Relaxed structures from a DFT study of these cases:
- butanal adsorbed on bare Pt(111)
- the reaction butanal → C4H7O* + H* (by C-H scission) on bare Pt(111)

They can include metastable forms and reference structures, such as a clean host or a free molecule. Learned potentials proposed many of the starting structures, and made any amorphous part.

A slab (C4H8OPt64), relaxed in r2SCAN+rVV10 with the first 32 atoms held:
77
Lattice="11.1024 0 0 -5.5512 9.615 0 0 0 27.5" pbc="T T F"
Pt 0 1.602 6
Pt 2.776 1.602 6
Pt 5.551 1.602 6
Pt 8.327 1.602 6
Pt -1.388 4.006 6
Pt 1.388 4.006 6
Pt 4.163 4.006 6
Pt 6.939 4.006 6
Pt -2.776 6.41 6
Pt 0 6.41 6
Pt 2.776 6.41 6
Pt 5.551 6.41 6
Pt -4.163 8.814 6
Pt -1.388 8.814 6
Pt 1.388 8.814 6
Pt 4.163 8.814 6
Pt 1.388 0.801 8.266
Pt 4.163 0.801 8.266
Pt 6.939 0.801 8.266
Pt 9.715 0.801 8.266
Pt 0 3.205 8.266
Pt 2.776 3.205 8.266
Pt 5.551 3.205 8.266
Pt 8.327 3.205 8.266
Pt -1.388 5.609 8.266
Pt 1.388 5.609 8.266
Pt 4.163 5.609 8.266
Pt 6.939 5.609 8.266
Pt -2.776 8.012 8.266
Pt 0 8.012 8.266
Pt 2.776 8.012 8.266
Pt 5.551 8.012 8.266
Pt -1.381 2.4 10.504
Pt 1.388 2.399 10.502
Pt 4.165 2.398 10.507
Pt 6.945 2.399 10.509
Pt 0.002 4.82 10.536
Pt 2.781 4.803 10.507
Pt 5.555 4.806 10.508
Pt 8.328 4.802 10.508
Pt -4.16 7.211 10.502
Pt -1.377 7.202 10.528
Pt 1.378 7.2 10.535
Pt 4.167 7.211 10.502
Pt -5.548 9.611 10.51
Pt -2.776 9.609 10.5
Pt 0.004 9.613 10.507
Pt 2.782 9.609 10.503
Pt 0.005 1.586 12.795
Pt 2.783 1.589 12.792
Pt 5.561 1.596 12.794
Pt 8.335 1.593 12.793
Pt -1.397 3.974 12.787
Pt 1.408 3.966 12.775
Pt 4.181 3.991 12.787
Pt 6.944 3.994 12.795
Pt -2.79 6.398 12.776
Pt 2.812 6.409 12.778
Pt 5.562 6.402 12.794
Pt -4.157 8.805 12.793
Pt -1.39 8.826 12.771
Pt 1.406 8.829 12.783
Pt 4.176 8.809 12.796
Pt 0.019 6.388 12.872
O -0.187 6.636 15.046
H 1.256 4.433 15.054
H 3.747 3.85 15.349
H 2.941 6.23 15.286
C 1.322 4.997 16.002
C 0.329 6.087 16.011
C 3.787 4.489 16.241
C 2.739 5.586 16.157
H 4.789 4.916 16.294
H 1.116 4.322 16.839
H 2.782 6.229 17.042
H 0.047 6.493 16.999
H 3.631 3.853 17.116

A slab (C4H8OPt64), relaxed in r2SCAN+rVV10 with the first 32 atoms held:
77
Lattice="11.1024 0 0 -5.5512 9.615 0 0 0 27.5" pbc="T T F"
Pt 0 1.602 6
Pt 2.776 1.602 6
Pt 5.551 1.602 6
Pt 8.327 1.602 6
Pt -1.388 4.006 6
Pt 1.388 4.006 6
Pt 4.163 4.006 6
Pt 6.939 4.006 6
Pt -2.776 6.41 6
Pt 0 6.41 6
Pt 2.776 6.41 6
Pt 5.551 6.41 6
Pt -4.163 8.814 6
Pt -1.388 8.814 6
Pt 1.388 8.814 6
Pt 4.163 8.814 6
Pt 1.388 0.801 8.266
Pt 4.163 0.801 8.266
Pt 6.939 0.801 8.266
Pt 9.715 0.801 8.266
Pt 0 3.205 8.266
Pt 2.776 3.205 8.266
Pt 5.551 3.205 8.266
Pt 8.327 3.205 8.266
Pt -1.388 5.609 8.266
Pt 1.388 5.609 8.266
Pt 4.163 5.609 8.266
Pt 6.939 5.609 8.266
Pt -2.776 8.012 8.266
Pt 0 8.012 8.266
Pt 2.776 8.012 8.266
Pt 5.551 8.012 8.266
Pt -1.376 2.384 10.498
Pt 4.175 2.389 10.506
Pt 6.949 2.388 10.509
Pt -2.771 4.801 10.497
Pt 0.007 4.804 10.522
Pt 2.781 4.794 10.533
Pt 5.564 4.801 10.502
Pt -4.136 7.205 10.503
Pt -1.349 7.184 10.544
Pt 1.391 7.19 10.532
Pt 4.181 7.201 10.493
Pt -5.521 9.608 10.498
Pt -2.756 9.601 10.504
Pt 0.009 9.6 10.505
Pt 2.791 9.596 10.503
Pt 1.402 2.434 10.571
Pt -1.405 3.955 12.749
Pt 0.021 1.548 12.789
Pt 2.822 1.55 12.791
Pt 5.581 1.566 12.795
Pt 8.349 1.566 12.794
Pt 4.221 3.969 12.777
Pt 6.967 3.973 12.79
Pt -2.74 6.382 12.793
Pt 2.862 6.415 12.761
Pt 5.607 6.385 12.787
Pt -4.119 8.781 12.795
Pt -1.347 8.77 12.804
Pt 1.419 8.8 12.78
Pt 4.211 8.802 12.785
Pt 1.4 3.958 12.882
Pt 0.049 6.364 12.947
O 1.239 4.565 14.817
H 2.799 6.772 14.833
C 0.408 5.602 14.936
H -0.647 5.318 15.105
H 0.388 7.639 15.59
H 2.415 9.049 15.755
C 0.898 6.706 15.856
C 2.406 6.892 15.874
H 2.883 6.081 16.428
C 2.836 8.256 16.381
H 3.923 8.36 16.364
H 0.547 6.45 16.866
H 2.494 8.422 17.406

A slab (C4H8OPt64), relaxed in r2SCAN+rVV10 with the first 32 atoms held:
77
Lattice="11.1024 0 0 -5.5512 9.615 0 0 0 27.5" pbc="T T F"
Pt 0 1.602 6
Pt 2.776 1.602 6
Pt 5.551 1.602 6
Pt 8.327 1.602 6
Pt -1.388 4.006 6
Pt 1.388 4.006 6
Pt 4.163 4.006 6
Pt 6.939 4.006 6
Pt -2.776 6.41 6
Pt 0 6.41 6
Pt 2.776 6.41 6
Pt 5.551 6.41 6
Pt -4.163 8.814 6
Pt -1.388 8.814 6
Pt 1.388 8.814 6
Pt 4.163 8.814 6
Pt 1.388 0.801 8.266
Pt 4.163 0.801 8.266
Pt 6.939 0.801 8.266
Pt 9.715 0.801 8.266
Pt 0 3.205 8.266
Pt 2.776 3.205 8.266
Pt 5.551 3.205 8.266
Pt 8.327 3.205 8.266
Pt -1.388 5.609 8.266
Pt 1.388 5.609 8.266
Pt 4.163 5.609 8.266
Pt 6.939 5.609 8.266
Pt -2.776 8.012 8.266
Pt 0 8.012 8.266
Pt 2.776 8.012 8.266
Pt 5.551 8.012 8.266
Pt 0.001 0.001 10.507
Pt 2.78 0.003 10.509
Pt 5.555 0 10.507
Pt 8.329 0.002 10.511
Pt -1.386 2.405 10.508
Pt 1.39 2.405 10.51
Pt 4.167 2.404 10.509
Pt 6.944 2.404 10.506
Pt -2.773 4.814 10.518
Pt 0.004 4.809 10.512
Pt 2.778 4.81 10.509
Pt 5.553 4.806 10.507
Pt -4.155 7.211 10.515
Pt -1.392 7.209 10.521
Pt 1.388 7.215 10.508
Pt 4.165 7.216 10.504
Pt 0.008 1.61 12.795
Pt 2.784 1.61 12.794
Pt 5.559 1.606 12.791
Pt 8.334 1.607 12.793
Pt -1.373 4 12.79
Pt 1.398 4.009 12.794
Pt 4.167 4.009 12.791
Pt 6.939 4.001 12.786
Pt -2.756 6.417 12.828
Pt 0.021 6.414 12.793
Pt 2.781 6.413 12.79
Pt 5.546 6.411 12.778
Pt -4.161 8.833 12.784
Pt -1.373 8.829 12.793
Pt 1.397 8.819 12.794
Pt 4.17 8.819 12.793
H -2.8 6.352 14.78
H -3.957 8.408 15.228
H 4.586 8.432 15.47
C -3.593 6.385 15.656
H 4.669 6.697 15.796
O 7.056 5.364 16.068
C -3.876 7.776 16.131
C 4.701 7.684 16.266
H -2.954 8.114 16.624
H 3.835 7.768 16.925
C 6.002 7.898 17.027
H -5.093 8.893 17.479
H 6.083 7.176 17.844

A slab (C4H8OPt64), relaxed in r2SCAN+rVV10 with the first 32 atoms held:
77
Lattice="11.1024 0 0 -5.5512 9.615 0 0 0 27.5" pbc="T T F"
Pt 0 1.602 6
Pt 2.776 1.602 6
Pt 5.551 1.602 6
Pt 8.327 1.602 6
Pt -1.388 4.006 6
Pt 1.388 4.006 6
Pt 4.163 4.006 6
Pt 6.939 4.006 6
Pt -2.776 6.41 6
Pt 0 6.41 6
Pt 2.776 6.41 6
Pt 5.551 6.41 6
Pt -4.163 8.814 6
Pt -1.388 8.814 6
Pt 1.388 8.814 6
Pt 4.163 8.814 6
Pt 1.388 0.801 8.266
Pt 4.163 0.801 8.266
Pt 6.939 0.801 8.266
Pt 9.715 0.801 8.266
Pt 0 3.205 8.266
Pt 2.776 3.205 8.266
Pt 5.551 3.205 8.266
Pt 8.327 3.205 8.266
Pt -1.388 5.609 8.266
Pt 1.388 5.609 8.266
Pt 4.163 5.609 8.266
Pt 6.939 5.609 8.266
Pt -2.776 8.012 8.266
Pt 0 8.012 8.266
Pt 2.776 8.012 8.266
Pt 5.551 8.012 8.266
Pt 0.004 0.04 10.499
Pt 5.555 0.037 10.503
Pt -1.38 2.435 10.5
Pt 1.385 2.435 10.498
Pt 4.156 2.445 10.502
Pt 6.95 2.445 10.501
Pt -2.769 4.842 10.504
Pt 2.776 4.842 10.508
Pt 5.556 4.847 10.51
Pt 0.002 4.861 10.528
Pt -1.371 7.243 10.532
Pt 1.38 7.239 10.526
Pt -4.159 7.256 10.5
Pt 4.166 7.252 10.501
Pt 2.82 0.018 10.575
Pt 8.289 0.018 10.571
Pt 0.002 1.691 12.809
Pt 2.75 1.745 12.808
Pt 8.354 1.734 12.805
Pt 5.56 1.754 12.757
Pt -1.385 4.08 12.801
Pt 1.391 4.071 12.799
Pt 4.178 4.107 12.8
Pt 6.948 4.109 12.801
Pt -2.789 6.498 12.761
Pt 2.812 6.497 12.761
Pt 5.568 6.5 12.797
Pt -4.187 8.909 12.806
Pt 4.197 8.917 12.796
Pt -1.435 8.996 12.824
Pt 1.425 8.963 12.832
Pt 0.011 6.407 12.882
O -0.051 8.61 14.461
H 2.695 6.618 14.821
C -0.141 7.266 14.77
H -1.176 7.018 15.039
H 2.43 8.186 15.589
C 2.282 7.112 15.738
C 0.808 6.781 15.846
H 0.667 5.698 15.93
H 4.149 6.838 16.795
H 0.426 7.216 16.783
C 3.09 6.609 16.921
H 2.989 5.527 17.031
H 2.751 7.075 17.85

A slab (C4H8OPt64), relaxed in r2SCAN+rVV10 with the first 32 atoms held:
77
Lattice="11.1024 0 0 -5.5512 9.615 0 0 0 27.5" pbc="T T F"
Pt 0 1.602 6
Pt 2.776 1.602 6
Pt 5.551 1.602 6
Pt 8.327 1.602 6
Pt -1.388 4.006 6
Pt 1.388 4.006 6
Pt 4.163 4.006 6
Pt 6.939 4.006 6
Pt -2.776 6.41 6
Pt 0 6.41 6
Pt 2.776 6.41 6
Pt 5.551 6.41 6
Pt -4.163 8.814 6
Pt -1.388 8.814 6
Pt 1.388 8.814 6
Pt 4.163 8.814 6
Pt 1.388 0.801 8.266
Pt 4.163 0.801 8.266
Pt 6.939 0.801 8.266
Pt 9.715 0.801 8.266
Pt 0 3.205 8.266
Pt 2.776 3.205 8.266
Pt 5.551 3.205 8.266
Pt 8.327 3.205 8.266
Pt -1.388 5.609 8.266
Pt 1.388 5.609 8.266
Pt 4.163 5.609 8.266
Pt 6.939 5.609 8.266
Pt -2.776 8.012 8.266
Pt 0 8.012 8.266
Pt 2.776 8.012 8.266
Pt 5.551 8.012 8.266
Pt 2.782 0 10.498
Pt 5.573 0 10.497
Pt -1.371 2.393 10.492
Pt 1.399 2.395 10.503
Pt 4.181 2.403 10.509
Pt 6.961 2.4 10.503
Pt -2.755 4.814 10.533
Pt 0.013 4.81 10.535
Pt 2.793 4.804 10.506
Pt 5.568 4.807 10.505
Pt -4.12 7.189 10.546
Pt -1.383 7.207 10.522
Pt 4.185 7.2 10.504
Pt -5.533 9.593 10.503
Pt 2.796 9.591 10.497
Pt 1.368 7.183 10.569
Pt -1.355 8.855 12.75
Pt 0.047 1.562 12.787
Pt 2.816 1.593 12.791
Pt 5.59 1.6 12.794
Pt 8.355 1.564 12.782
Pt -1.35 3.927 12.761
Pt 1.448 3.972 12.775
Pt 4.208 3.997 12.797
Pt 6.962 3.985 12.781
Pt 2.842 6.394 12.791
Pt 5.608 6.394 12.806
Pt -4.122 8.793 12.794
Pt 1.44 8.821 12.788
Pt 4.212 8.787 12.794
Pt -2.711 6.389 12.95
Pt 0.046 6.423 12.881
H -1.587 3.805 14.79
O -0.551 6.289 14.821
C -1.873 6.445 14.939
H -2.183 7.487 15.13
H 7.491 5.365 15.574
H 7.395 2.882 15.691
C -1.901 4.055 15.839
C -2.551 5.427 15.841
H 8.788 1.979 16.296
C 8.286 2.948 16.324
H -0.957 4.079 16.387
H -2.523 5.844 16.858
H 7.954 3.131 17.35

A slab (C4H8OPt64), relaxed in r2SCAN+rVV10 with the first 32 atoms held:
77
Lattice="11.1024 0 0 -5.5512 9.615 0 0 0 27.5" pbc="T T F"
Pt 0 1.602 6
Pt 2.776 1.602 6
Pt 5.551 1.602 6
Pt 8.327 1.602 6
Pt -1.388 4.006 6
Pt 1.388 4.006 6
Pt 4.163 4.006 6
Pt 6.939 4.006 6
Pt -2.776 6.41 6
Pt 0 6.41 6
Pt 2.776 6.41 6
Pt 5.551 6.41 6
Pt -4.163 8.814 6
Pt -1.388 8.814 6
Pt 1.388 8.814 6
Pt 4.163 8.814 6
Pt 1.388 0.801 8.266
Pt 4.163 0.801 8.266
Pt 6.939 0.801 8.266
Pt 9.715 0.801 8.266
Pt 0 3.205 8.266
Pt 2.776 3.205 8.266
Pt 5.551 3.205 8.266
Pt 8.327 3.205 8.266
Pt -1.388 5.609 8.266
Pt 1.388 5.609 8.266
Pt 4.163 5.609 8.266
Pt 6.939 5.609 8.266
Pt -2.776 8.012 8.266
Pt 0 8.012 8.266
Pt 2.776 8.012 8.266
Pt 5.551 8.012 8.266
Pt 0.009 0.007 10.5
Pt 2.799 0.003 10.497
Pt 5.572 0.004 10.507
Pt -1.375 2.406 10.5
Pt 1.406 2.411 10.505
Pt 4.19 2.413 10.519
Pt 6.951 2.404 10.503
Pt -2.767 4.811 10.526
Pt 0.02 4.814 10.506
Pt 2.802 4.808 10.517
Pt -4.159 7.21 10.517
Pt 1.41 7.211 10.501
Pt 2.793 9.603 10.501
Pt 5.566 4.826 10.553
Pt -1.397 7.195 10.553
Pt 4.206 7.198 10.557
Pt 0.036 1.617 12.793
Pt 2.792 1.61 12.787
Pt 5.592 1.552 12.831
Pt 8.39 1.588 12.783
Pt -1.331 4.002 12.784
Pt 1.42 4.018 12.799
Pt 4.15 4.023 12.833
Pt 7.02 3.974 12.792
Pt -2.7 6.448 12.848
Pt 0.063 6.416 12.802
Pt 2.805 6.425 12.807
Pt -1.336 8.84 12.796
Pt 1.433 8.81 12.798
Pt 4.191 8.829 12.796
Pt -4.121 8.875 12.753
Pt 5.611 6.442 12.952
H 5.566 3.173 13.654
C 6.332 6.454 14.766
O -3.544 6.443 14.916
H 4.307 4.676 15.393
H 6.699 3.911 15.7
H 4.574 7.103 15.751
C 5.416 6.439 15.959
C 4.906 5.017 16.249
C 6.016 4.024 16.549
H 5.603 3.038 16.765
H 5.985 6.819 16.812
H 4.22 5.093 17.096
H 6.613 4.342 17.408
